Relaxed structures from a DFT study of the aqueous oxidation of the Si-H bond of Si(SiH3)(SnH3)(OH)-H (a cluster model of SiGeSn) by H2O2; 3 further explicit waters, one-step oxidation

They can include metastable forms and fragments. Learned potentials proposed many of the starting structures.

The reactants' complex (16 H, 6 O, 2 Si and 1 Sn atoms, singlet), relaxed in B3LYP-D4 in a continuum of water:
25
pbc="F F F"
O -1.452 -1.018 -0.07
Si -0.487 -1.235 1.277
Si -1.167 0.305 2.909
Sn 2.02 -0.997 0.671
H -0.682 -2.613 1.814
O -0.831 1.879 -1.651
O -2.027 1.46 -0.967
O -0.686 -2.269 -2.271
O 0.718 -0.041 -2.922
O 0.735 2.897 0.27
H -1.209 -1.549 -0.887
H -0.392 0.047 4.152
H -0.913 1.703 2.475
H -2.617 0.163 3.211
H 3.028 -1.324 2.025
H 2.473 -2.076 -0.589
H 2.418 0.587 0.125
H 0.167 0.627 -2.449
H -1.804 0.54 -0.655
H -0.087 -3.006 -2.076
H -0.279 2.285 -0.922
H 1.57 -0.03 -2.459
H -0.099 -1.528 -2.575
H 1.352 2.167 0.46
H 0.25 3.027 1.101

The products' complex (16 H, 6 O, 2 Si and 1 Sn atoms, singlet), relaxed in B3LYP-D4 in a continuum of water:
25
pbc="F F F"
O -1.087 -0.333 0.775
Si 0.458 0.287 0.729
Si 1.667 -0.945 2.326
Sn 0.422 2.848 1.105
H 0.388 -2.786 -1.038
O 1.215 -2.491 -1.498
O -2.678 1.012 -0.908
O -1.119 -2.978 -0.131
O -0.59 1.259 -2.678
O 1.108 0.088 -0.791
H -1.758 0.149 0.211
H 3.097 -0.536 2.303
H 1.128 -0.693 3.689
H 1.587 -2.405 2.047
H 1.994 3.471 1.418
H -0.569 3.271 2.444
H -0.191 3.675 -0.271
H -1.998 1.193 -1.605
H -2.923 1.883 -0.56
H -1.223 -2.064 0.219
H -1.879 -3.112 -0.717
H -0.308 2.176 -2.817
H 1.228 -0.859 -1.093
H 1.934 -2.978 -1.067
H 0.098 0.87 -2.09
